Relaxed structures: P6322 Ni3N(10-11) on P21/c As2Se3(010)

4 cells of Ni3N(10-11) on 2 of As2Se3(010), with [01-1-1] along [100]; the film is strained by +3.1% and −4.4% in the plane and +1.1% along its normal. The learned potential PET-MAD placed the film on the substrate, for up to three pairs of terminations. DFT then relaxed up to 6 Å on each side of the interface, with the rest of the substrate held and the rest of the film rigid, and the same atoms of each slab alone.

The interface (40 As, 32 N, 96 Ni and 60 Se atoms), relaxed in r2SCAN+rVV10:
228
Lattice="-8.6126 0 0 -4.197 -12.1222 0 0 0 48" pbc="T T F"
Se -6.19 -1.753 6.536
Se -1.883 -1.753 6.536
Se -10.43 -7.161 6.692
Se -6.124 -7.161 6.692
As -4.65 -0.072 7.386
As -0.344 -0.072 7.386
As -8.87 -8.825 7.528
As -4.563 -8.825 7.528
Se -8.172 -4.483 7.585
Se -3.866 -4.483 7.585
Se -10.278 -10.549 8.524
Se -5.971 -10.549 8.524
As -6.758 -2.776 8.619
As -2.452 -2.776 8.619
As -6.758 -6.098 8.738
As -2.452 -6.098 8.738
Se -8.332 -1.118 9.443
Se -4.026 -1.118 9.443
Se -8.287 -7.797 9.62
Se -3.981 -7.797 9.62
Se -8.686 -4.201 11.52
Se -4.38 -4.201 11.52
Se -8.632 -10.938 11.805
Se -4.326 -10.938 11.805
As -10.194 -5.927 12.368
As -5.888 -5.927 12.368
As -10.201 -9.264 12.586
As -5.895 -9.264 12.586
Se -6.698 -1.472 12.632
Se -2.392 -1.472 12.632
Se -8.796 -7.533 13.593
Se -4.49 -7.533 13.593
As -8.103 -3.203 13.639
As -3.797 -3.203 13.639
As -12.293 -11.988 13.857
As -7.986 -11.988 13.857
Se -6.534 -4.877 14.42
Se -2.227 -4.877 14.42
Se -10.785 -10.262 14.705
Se -6.478 -10.262 14.705
Se -6.331 -1.86 16.511
Se -2.025 -1.86 16.511
Se -10.582 -7.246 16.796
Se -6.276 -7.246 16.796
As -4.823 -0.134 17.359
As -0.517 -0.134 17.359
As -9.013 -8.92 17.577
As -4.707 -8.92 17.577
Se -8.32 -4.589 17.623
Se -4.013 -4.589 17.623
Se -10.418 -10.65 18.584
Se -6.112 -10.65 18.584
As -6.914 -2.859 18.63
As -2.608 -2.859 18.63
As -6.922 -6.195 18.848
As -2.615 -6.195 18.848
Se -8.484 -1.185 19.411
Se -4.177 -1.185 19.411
Se -8.43 -7.921 19.696
Se -4.123 -7.921 19.696
Se -8.686 -4.201 21.502
Se -4.38 -4.201 21.502
Se -8.632 -10.938 21.787
Se -4.326 -10.938 21.787
As -10.194 -5.927 22.35
As -5.888 -5.927 22.35
As -10.201 -9.264 22.568
As -5.895 -9.264 22.568
Se -6.698 -1.472 22.614
Se -2.392 -1.472 22.614
Se -8.796 -7.533 23.575
Se -4.49 -7.533 23.575
As -8.103 -3.203 23.621
As -3.797 -3.203 23.621
As -12.293 -11.988 23.839
As -7.986 -11.988 23.839
Se -6.534 -4.877 24.402
Se -2.227 -4.877 24.402
Se -10.785 -10.262 24.687
Se -6.478 -10.262 24.687
Se -1.35 -1.927 26.708
As -4.094 -8.652 27.126
Se -5.309 -2.159 27.073
Se -10.146 -7.167 27.156
As -8.586 -0.134 27.17
As -3.665 -0.547 27.294
As -8.353 -8.788 27.405
Se -5.301 -6.786 27.698
Se -9.607 -10.808 27.793
Se -5.783 -10.44 27.916
Se -2.999 -4.268 28.48
Se -7.431 -4.572 28.658
As -10.523 -6.312 29.415
As -9.499 -3.397 29.517
Se -7.794 -0.643 29.462
Se -3.286 -9.32 29.608
As -5.81 -2.453 29.695
Se -7.722 -8.636 29.935
Ni -10.43 -11.039 29.967
Se -3.022 -0.52 30.089
Ni -5.631 -9.811 30.164
As -5.156 -6.475 30.393
Ni -8.62 -5.553 30.382
Ni -3.836 -3.377 30.459
Ni -6.311 -4.489 30.822
Ni -0.73 -1.556 30.936
Ni -8.122 -10.69 31.042
Ni -3.079 -7.537 30.956
Ni -4.992 -0.887 31.256
Ni -7.049 -6.994 31.569
Ni -1.587 -3.917 31.644
Ni -3.705 -10.034 31.712
Ni -9.236 -8.341 31.935
Ni -7.055 -2.255 31.949
Ni -5.947 -11.448 32.01
Ni -3.808 -5.345 31.983
N -5.438 -9.624 32.079
N -8.757 -6.479 32.061
N -3.25 -3.529 32.22
N -6.475 -0.515 32.281
Ni -2.829 -1.703 32.412
Ni -10.239 -10.89 32.506
Ni -4.952 -7.848 32.525
Ni -8.162 -4.769 32.614
N -6.548 -3.924 32.641
N -8.65 -9.971 32.678
N -1.133 -0.925 32.684
N -3.266 -6.971 32.751
Ni -4.903 -3.13 32.875
Ni -8.125 -0.107 32.94
Ni -7 -9.183 32.956
Ni -10.262 -6.126 33.007
Ni -8.043 -11.62 33.426
Ni -11.277 -8.588 33.42
Ni -5.936 -5.553 33.396
Ni -9.169 -2.511 33.43
Ni -4.824 -10.036 33.918
Ni -8.077 -6.993 33.901
Ni -2.708 -3.949 33.94
Ni -5.908 -0.981 33.941
Ni -9.057 -9.366 34.389
Ni -3.713 -6.348 34.425
Ni -6.944 -3.315 34.378
Ni -1.587 -0.301 34.396
Ni -11.223 -10.79 34.868
Ni -5.883 -7.757 34.864
Ni -9.122 -4.713 34.894
Ni -3.733 -1.703 34.854
N -7.411 -12.025 35.121
N -10.679 -8.998 35.135
N -5.339 -5.953 35.127
N -8.567 -2.921 35.136
Ni -6.934 -10.215 35.385
Ni -10.188 -7.187 35.388
Ni -4.835 -4.146 35.37
Ni -8.073 -1.121 35.381
N -5.302 -9.392 35.588
N -8.552 -6.369 35.581
N -3.195 -3.327 35.612
N -6.445 -0.295 35.605
Ni -9.021 -11.58 35.871
Ni -3.678 -8.559 35.87
Ni -6.938 -5.521 35.871
Ni -1.565 -2.489 35.887
Ni -4.693 -11.012 36.331
Ni -7.95 -7.982 36.331
Ni -2.594 -4.951 36.331
Ni -5.851 -1.921 36.331
Ni -10.056 -9.417 36.823
Ni -4.701 -6.387 36.823
Ni -7.958 -3.356 36.823
Ni -2.602 -0.326 36.823
Ni -11.064 -11.805 37.31
Ni -5.708 -8.774 37.31
Ni -8.965 -5.744 37.31
Ni -3.61 -2.713 37.31
Ni -7.864 -10.19 37.768
Ni -2.508 -7.16 37.768
Ni -5.765 -4.129 37.768
Ni -0.41 -1.099 37.768
N -4.088 -11.425 38.032
N -7.345 -8.394 38.032
N -1.989 -5.364 38.032
N -5.246 -2.333 38.032
Ni -3.586 -9.618 38.278
Ni -6.843 -6.588 38.278
Ni -1.488 -3.557 38.278
Ni -4.745 -0.526 38.278
N -7.304 -11.821 38.509
N -10.561 -8.79 38.509
N -5.205 -5.76 38.509
N -8.462 -2.729 38.509
Ni -5.691 -10.962 38.792
Ni -8.948 -7.932 38.792
Ni -3.593 -4.901 38.792
Ni -6.85 -1.871 38.792
Ni -9.937 -10.417 39.206
Ni -4.582 -7.387 39.206
Ni -7.839 -4.356 39.206
Ni -2.483 -1.326 39.206
Ni -12.102 -11.856 39.742
Ni -6.747 -8.825 39.742
Ni -10.004 -5.795 39.742
Ni -4.648 -2.764 39.742
Ni -7.743 -11.238 40.219
Ni -11 -8.207 40.219
Ni -5.645 -5.177 40.219
Ni -8.902 -2.146 40.219
Ni -4.565 -9.546 40.69
Ni -7.822 -6.515 40.69
Ni -2.466 -3.485 40.69
Ni -5.724 -0.454 40.69
N -9.347 -10.804 40.977
N -3.992 -7.774 40.977
N -7.248 -4.743 40.977
N -1.893 -1.713 40.977
Ni -5.54 -12.111 41.132
Ni -8.797 -9.08 41.132
Ni -3.442 -6.05 41.132
Ni -6.699 -3.019 41.132
N -4.081 -11.13 41.354
N -7.338 -8.099 41.354
N -1.982 -5.068 41.354
N -5.239 -2.038 41.354
Ni -11.039 -10.491 41.472
Ni -5.684 -7.46 41.472
Ni -8.941 -4.429 41.472
Ni -3.585 -1.399 41.472

The strained slab of P6322 Ni3N(10-11) alone (32 N and 96 Ni atoms), relaxed in r2SCAN+rVV10:
128
Lattice="-8.6126 0 0 -4.197 -12.1222 0 0 0 24" pbc="T T F"
Ni -11.71 -12.079 6.6
Ni -6.354 -9.048 6.6
Ni -9.613 -6.017 6.6
Ni -4.257 -2.987 6.6
Ni -8.076 -10.735 7.04
Ni -2.721 -7.706 7.04
Ni -5.978 -4.675 7.04
Ni -0.622 -1.644 7.04
Ni -3.764 -9.897 7.448
Ni -7.021 -6.867 7.448
Ni -1.665 -3.835 7.447
Ni -4.922 -0.805 7.448
Ni -5.867 -11.385 7.826
Ni -9.124 -8.354 7.826
Ni -3.768 -5.324 7.825
Ni -7.025 -2.293 7.826
N -5.423 -9.574 7.99
N -8.68 -6.543 7.99
N -3.325 -3.513 7.99
N -6.582 -0.482 7.99
Ni -10.289 -10.784 8.3
Ni -4.933 -7.753 8.3
Ni -8.19 -4.723 8.3
Ni -2.835 -1.692 8.3
N -8.649 -9.99 8.537
N -3.294 -6.959 8.537
N -6.551 -3.929 8.537
N -1.195 -0.898 8.537
Ni -7.014 -9.171 8.934
Ni -10.271 -6.141 8.935
Ni -4.915 -3.11 8.935
Ni -8.172 -0.08 8.935
Ni -8.047 -11.638 9.334
Ni -11.305 -8.607 9.334
Ni -5.949 -5.577 9.334
Ni -9.206 -2.546 9.334
Ni -4.806 -10.024 9.804
Ni -8.063 -6.994 9.804
Ni -2.708 -3.963 9.804
Ni -5.965 -0.932 9.804
Ni -9.067 -9.416 10.287
Ni -3.712 -6.386 10.287
Ni -6.969 -3.355 10.287
Ni -1.613 -0.325 10.287
Ni -11.224 -10.803 10.753
Ni -5.868 -7.773 10.753
Ni -9.125 -4.742 10.753
Ni -3.77 -1.712 10.753
N -7.425 -12.035 11.021
N -10.682 -9.004 11.021
N -5.327 -5.974 11.021
N -8.584 -2.943 11.021
Ni -6.929 -10.231 11.273
Ni -10.187 -7.201 11.273
Ni -4.831 -4.17 11.273
Ni -8.088 -1.14 11.273
N -5.297 -9.406 11.476
N -8.554 -6.376 11.476
N -3.198 -3.345 11.476
N -6.455 -0.315 11.476
Ni -9.035 -11.598 11.774
Ni -3.68 -8.567 11.774
Ni -6.937 -5.537 11.774
Ni -1.581 -2.506 11.774
Ni -4.702 -11.029 12.22
Ni -7.959 -7.998 12.22
Ni -2.604 -4.968 12.22
Ni -5.861 -1.937 12.22
Ni -10.066 -9.434 12.712
Ni -4.71 -6.403 12.712
Ni -7.967 -3.373 12.712
Ni -2.612 -0.342 12.712
Ni -11.073 -11.821 13.198
Ni -5.718 -8.791 13.198
Ni -8.975 -5.76 13.198
Ni -3.619 -2.73 13.198
Ni -7.873 -10.207 13.656
Ni -2.518 -7.176 13.656
Ni -5.775 -4.146 13.656
Ni -0.419 -1.115 13.656
N -4.097 -11.441 13.921
N -7.354 -8.411 13.921
N -1.998 -5.38 13.921
N -5.256 -2.35 13.921
Ni -3.595 -9.634 14.167
Ni -6.853 -6.604 14.167
Ni -1.497 -3.573 14.167
Ni -4.754 -0.543 14.167
N -7.313 -11.838 14.397
N -10.57 -8.807 14.397
N -5.215 -5.776 14.397
N -8.472 -2.746 14.397
Ni -5.7 -10.979 14.68
Ni -8.958 -7.948 14.68
Ni -3.602 -4.918 14.68
Ni -6.859 -1.887 14.68
Ni -9.947 -10.434 15.094
Ni -4.591 -7.403 15.094
Ni -7.848 -4.373 15.094
Ni -2.493 -1.342 15.094
Ni -12.111 -11.872 15.63
Ni -6.756 -8.842 15.63
Ni -10.013 -5.811 15.63
Ni -4.657 -2.781 15.63
Ni -7.752 -11.254 16.108
Ni -11.009 -8.224 16.108
Ni -5.654 -5.193 16.108
Ni -8.911 -2.163 16.108
Ni -4.574 -9.562 16.579
Ni -7.831 -6.532 16.579
Ni -2.476 -3.501 16.579
Ni -5.733 -0.471 16.579
N -9.356 -10.821 16.865
N -4.001 -7.79 16.865
N -7.258 -4.76 16.865
N -1.902 -1.729 16.865
Ni -8.807 -9.097 17.021
Ni -3.451 -6.066 17.021
Ni -6.708 -3.036 17.021
Ni -1.353 -0.005 17.021
N -4.09 -11.146 17.243
N -7.347 -8.115 17.243
N -1.992 -5.085 17.243
N -5.249 -2.054 17.243
Ni -11.048 -10.507 17.36
Ni -5.693 -7.476 17.36
Ni -8.95 -4.446 17.36
Ni -3.594 -1.415 17.36

The interface (40 As, 32 N, 96 Ni and 60 Se atoms), relaxed in r2SCAN+rVV10:
228
Lattice="-8.6126 0 0 -4.197 -12.1222 0 0 0 50.4" pbc="T T F"
Se -6.19 -1.753 7.667
Se -1.883 -1.753 7.667
Se -10.43 -7.161 7.822
Se -6.124 -7.161 7.822
As -4.65 -0.072 8.516
As -0.344 -0.072 8.516
As -8.87 -8.825 8.658
As -4.563 -8.825 8.658
Se -8.172 -4.483 8.715
Se -3.866 -4.483 8.715
Se -10.278 -10.549 9.655
Se -5.971 -10.549 9.655
As -6.758 -2.776 9.75
As -2.452 -2.776 9.75
As -6.758 -6.098 9.868
As -2.452 -6.098 9.868
Se -8.332 -1.118 10.574
Se -4.026 -1.118 10.574
Se -8.287 -7.797 10.751
Se -3.981 -7.797 10.751
Se -8.686 -4.201 12.651
Se -4.38 -4.201 12.651
Se -8.632 -10.938 12.935
Se -4.326 -10.938 12.935
As -10.194 -5.927 13.498
As -5.888 -5.927 13.498
As -10.201 -9.264 13.716
As -5.895 -9.264 13.716
Se -6.698 -1.472 13.763
Se -2.392 -1.472 13.763
Se -8.796 -7.533 14.723
Se -4.49 -7.533 14.723
As -8.103 -3.203 14.77
As -3.797 -3.203 14.77
As -12.293 -11.988 14.988
As -7.986 -11.988 14.988
Se -6.534 -4.877 15.551
Se -2.227 -4.877 15.551
Se -10.785 -10.262 15.835
Se -6.478 -10.262 15.835
Se -6.331 -1.86 17.642
Se -2.025 -1.86 17.642
Se -10.582 -7.246 17.926
Se -6.276 -7.246 17.926
As -4.823 -0.134 18.489
As -0.517 -0.134 18.489
As -9.013 -8.92 18.707
As -4.707 -8.92 18.707
Se -8.32 -4.589 18.754
Se -4.013 -4.589 18.754
Se -10.418 -10.65 19.714
Se -6.112 -10.65 19.714
As -6.914 -2.859 19.761
As -2.608 -2.859 19.761
As -6.922 -6.195 19.979
As -2.615 -6.195 19.979
Se -8.484 -1.185 20.542
Se -4.177 -1.185 20.542
Se -8.43 -7.921 20.826
Se -4.123 -7.921 20.826
Se -8.686 -4.201 22.632
Se -4.38 -4.201 22.632
Se -8.632 -10.938 22.917
Se -4.326 -10.938 22.917
As -10.194 -5.927 23.48
As -5.888 -5.927 23.48
As -10.201 -9.264 23.698
As -5.895 -9.264 23.698
Se -6.698 -1.472 23.745
Se -2.392 -1.472 23.745
Se -8.796 -7.533 24.705
Se -4.49 -7.533 24.705
As -8.103 -3.203 24.751
As -3.797 -3.203 24.751
As -12.293 -11.988 24.97
As -7.986 -11.988 24.97
Se -6.534 -4.877 25.532
Se -2.227 -4.877 25.532
Se -10.785 -10.262 25.817
Se -6.478 -10.262 25.817
Se -5.867 -2.209 27.66
Se -2.072 -1.727 27.716
Se -10.887 -7.391 27.936
As -4.28 -0.628 27.963
Se -5.852 -6.975 28.209
As -9.182 -9.043 28.411
As -4.86 -12.093 28.605
As -4.228 -8.706 28.63
Se -6.328 -10.681 29.84
Se -10.561 -10.421 29.909
Se -3.516 -4.442 30.035
Se -8.417 -4.44 30.218
As -6.531 -6.329 30.485
Se -4.391 -0.836 30.598
Se -8.437 -8.276 30.65
As -10.476 -6.16 30.692
As -6.132 -3.124 30.779
Se -8.045 -0.701 30.791
As -2.354 -2.398 30.968
Se -3.967 -8.005 31.088
Ni -7.143 -11.616 31.832
Ni -10.397 -8.967 31.841
Ni -5.006 -5.062 31.752
Ni -8.216 -2.75 31.927
Ni -11.406 -11.124 32.331
Ni -5.878 -7.672 32.326
Ni -9.243 -4.963 32.383
Ni -3.845 -1.845 32.663
Ni -0.691 -0.291 32.827
Ni -8.013 -9.25 32.851
Ni -2.673 -6.29 32.964
Ni -5.973 -3.163 33.069
N -4.281 -10.671 33.174
Ni -3.803 -8.887 33.348
N -7.436 -7.506 33.254
N -2.151 -4.545 33.262
Ni -1.716 -2.758 33.3
N -5.453 -1.408 33.346
Ni -9.21 -11.762 33.384
Ni -7.044 -5.718 33.417
N -7.559 -10.948 33.515
N -10.727 -8.028 33.504
N -5.413 -4.899 33.611
N -8.675 -1.931 33.574
Ni -5.898 -10.19 33.754
Ni -9.114 -7.165 33.816
Ni -3.772 -4.102 33.883
Ni -7.098 -1.042 33.92
Ni -10.169 -9.61 34.34
Ni -4.793 -6.515 34.344
Ni -2.712 -0.427 34.349
Ni -8.117 -3.538 34.376
Ni -12.291 -11.033 34.842
Ni -6.861 -8.034 34.868
Ni -10.132 -5.005 34.888
Ni -4.794 -1.929 34.949
Ni -7.918 -10.366 35.273
Ni -2.564 -7.396 35.262
Ni -5.825 -4.314 35.349
Ni -0.498 -1.302 35.297
Ni -10.068 -11.776 35.817
Ni -4.692 -8.764 35.774
Ni -7.958 -5.738 35.809
Ni -2.609 -2.691 35.802
N -9.533 -9.983 36.048
N -4.159 -6.971 36.045
N -7.452 -3.929 36.068
N -2.097 -0.88 36.052
Ni -5.804 -11.194 36.296
Ni -9.047 -8.173 36.288
Ni -3.692 -5.158 36.296
Ni -6.971 -2.111 36.314
N -4.166 -10.384 36.536
N -7.407 -7.363 36.538
N -2.068 -4.327 36.542
N -5.334 -1.288 36.572
Ni -11.141 -9.56 36.811
Ni -5.771 -6.537 36.811
Ni -9.052 -3.499 36.826
Ni -3.689 -0.448 36.829
Ni -12.19 -12.007 37.26
Ni -6.822 -8.981 37.262
Ni -10.091 -5.956 37.266
Ni -4.732 -2.921 37.277
Ni -8.916 -10.413 37.761
Ni -3.561 -7.383 37.761
Ni -6.818 -4.352 37.761
Ni -1.462 -1.322 37.761
Ni -4.573 -9.77 38.236
Ni -7.83 -6.74 38.236
Ni -2.474 -3.709 38.236
Ni -5.731 -0.679 38.236
Ni -6.722 -11.191 38.707
Ni -9.979 -8.16 38.707
Ni -4.623 -5.13 38.707
Ni -7.88 -2.099 38.707
N -6.212 -9.38 38.966
N -9.469 -6.35 38.966
N -4.114 -3.319 38.966
N -7.371 -0.289 38.966
Ni -11.067 -10.607 39.235
Ni -5.711 -7.577 39.235
Ni -8.968 -4.546 39.235
Ni -3.613 -1.516 39.235
N -9.415 -9.8 39.436
N -4.059 -6.769 39.436
N -7.316 -3.739 39.436
N -1.961 -0.708 39.436
Ni -4.554 -11.962 39.745
Ni -7.811 -8.931 39.745
Ni -2.456 -5.901 39.745
Ni -5.713 -2.87 39.745
Ni -8.794 -11.428 40.156
Ni -3.438 -8.398 40.156
Ni -6.695 -5.367 40.156
Ni -1.34 -2.337 40.156
Ni -5.581 -9.802 40.631
Ni -8.838 -6.771 40.631
Ni -3.482 -3.741 40.631
Ni -6.739 -0.71 40.631
Ni -9.873 -9.253 41.162
Ni -4.518 -6.223 41.162
Ni -7.775 -3.192 41.162
Ni -2.419 -0.162 41.162
Ni -11.967 -10.601 41.727
Ni -6.612 -7.571 41.727
Ni -9.869 -4.54 41.727
Ni -4.513 -1.51 41.727
N -8.202 -11.818 41.903
N -11.459 -8.788 41.903
N -6.103 -5.757 41.903
N -9.36 -2.727 41.903
Ni -7.709 -10.046 42.125
Ni -10.966 -7.015 42.125
Ni -5.61 -3.985 42.125
Ni -8.867 -0.954 42.125
N -6.116 -9.224 42.428
N -9.373 -6.193 42.428
N -4.017 -3.163 42.428
N -7.274 -0.132 42.428
Ni -9.839 -11.476 42.487
Ni -4.484 -8.445 42.487
Ni -7.741 -5.414 42.487
Ni -2.385 -2.384 42.487
Ni -5.484 -10.881 42.745
Ni -8.741 -7.85 42.745
Ni -3.386 -4.82 42.745
Ni -6.643 -1.789 42.745

The strained slab of P6322 Ni3N(10-11) alone (32 N and 96 Ni atoms), relaxed in r2SCAN+rVV10:
128
Lattice="-8.6126 0 0 -4.197 -12.1222 0 0 0 24" pbc="T T F"
Ni -6.97 -11.852 6.683
Ni -10.226 -8.823 6.683
Ni -4.871 -5.79 6.683
Ni -8.127 -2.762 6.683
Ni -11.241 -10.931 7.19
Ni -5.884 -7.9 7.191
Ni -9.142 -4.87 7.19
Ni -3.786 -1.839 7.19
Ni -8.078 -9.306 7.541
Ni -2.723 -6.276 7.54
Ni -5.98 -3.245 7.541
Ni -0.625 -0.215 7.541
N -4.263 -10.595 7.686
N -7.52 -7.564 7.686
N -2.165 -4.534 7.686
N -5.421 -1.503 7.686
Ni -9.172 -11.829 7.927
Ni -3.816 -8.799 7.927
Ni -7.074 -5.768 7.927
Ni -1.718 -2.738 7.927
N -7.542 -10.971 8.092
N -10.799 -7.941 8.091
N -5.444 -4.91 8.092
N -8.701 -1.88 8.091
Ni -5.883 -10.158 8.355
Ni -9.14 -7.128 8.354
Ni -3.784 -4.097 8.355
Ni -7.042 -1.067 8.354
Ni -10.181 -9.598 8.98
Ni -4.826 -6.567 8.98
Ni -8.083 -3.537 8.98
Ni -2.727 -0.506 8.98
Ni -12.309 -11.042 9.435
Ni -6.953 -8.011 9.435
Ni -10.211 -4.981 9.435
Ni -4.855 -1.95 9.435
Ni -7.922 -10.419 9.891
Ni -2.566 -7.388 9.89
Ni -5.823 -4.357 9.891
Ni -0.468 -1.327 9.89
Ni -10.099 -11.812 10.358
Ni -4.743 -8.782 10.358
Ni -8 -5.751 10.358
Ni -2.645 -2.721 10.358
N -9.541 -10.016 10.639
N -4.186 -6.986 10.639
N -7.443 -3.955 10.639
N -2.087 -0.924 10.639
Ni -5.809 -11.23 10.867
Ni -9.067 -8.199 10.867
Ni -3.711 -5.168 10.867
Ni -6.968 -2.138 10.867
N -4.182 -10.403 11.101
N -7.439 -7.373 11.101
N -2.084 -4.342 11.101
N -5.341 -1.312 11.101
Ni -11.161 -9.581 11.39
Ni -5.806 -6.55 11.39
Ni -9.063 -3.519 11.39
Ni -3.707 -0.489 11.39
Ni -12.2 -12.026 11.837
Ni -6.845 -8.995 11.837
Ni -10.102 -5.965 11.837
Ni -4.747 -2.934 11.837
Ni -8.936 -10.441 12.332
Ni -3.58 -7.41 12.332
Ni -6.837 -4.38 12.332
Ni -1.482 -1.349 12.332
Ni -4.592 -9.798 12.807
Ni -7.849 -6.767 12.807
Ni -2.494 -3.737 12.807
Ni -5.751 -0.706 12.807
Ni -6.741 -11.218 13.278
Ni -9.998 -8.188 13.278
Ni -4.643 -5.157 13.278
Ni -7.9 -2.126 13.278
N -6.232 -9.408 13.537
N -9.489 -6.377 13.537
N -4.133 -3.347 13.537
N -7.39 -0.316 13.537
Ni -11.086 -10.634 13.806
Ni -5.731 -7.604 13.806
Ni -8.988 -4.573 13.806
Ni -3.632 -1.543 13.806
N -9.434 -9.827 14.007
N -4.079 -6.797 14.007
N -7.336 -3.766 14.007
N -1.98 -0.736 14.007
Ni -4.574 -11.989 14.316
Ni -7.831 -8.959 14.316
Ni -2.475 -5.928 14.316
Ni -5.732 -2.897 14.316
Ni -8.813 -11.456 14.727
Ni -3.458 -8.425 14.727
Ni -6.715 -5.395 14.727
Ni -1.359 -2.364 14.727
Ni -5.6 -9.829 15.202
Ni -8.857 -6.799 15.202
Ni -3.502 -3.768 15.202
Ni -6.759 -0.738 15.202
Ni -9.893 -9.281 15.733
Ni -4.537 -6.25 15.733
Ni -7.794 -3.22 15.733
Ni -2.439 -0.189 15.733
Ni -11.987 -10.629 16.298
Ni -6.631 -7.598 16.298
Ni -9.888 -4.567 16.298
Ni -4.533 -1.537 16.298
N -8.221 -11.845 16.474
N -11.478 -8.815 16.474
N -6.123 -5.784 16.474
N -9.38 -2.754 16.474
Ni -7.728 -10.073 16.696
Ni -10.985 -7.043 16.696
Ni -5.63 -4.012 16.696
Ni -8.887 -0.982 16.696
N -6.135 -9.251 16.999
N -9.392 -6.22 16.999
N -4.037 -3.19 16.999
N -7.294 -0.159 16.999
Ni -9.859 -11.503 17.058
Ni -4.503 -8.472 17.058
Ni -7.76 -5.442 17.058
Ni -2.405 -2.411 17.058
Ni -5.504 -10.908 17.316
Ni -8.761 -7.878 17.316
Ni -3.405 -4.847 17.316
Ni -6.662 -1.817 17.316
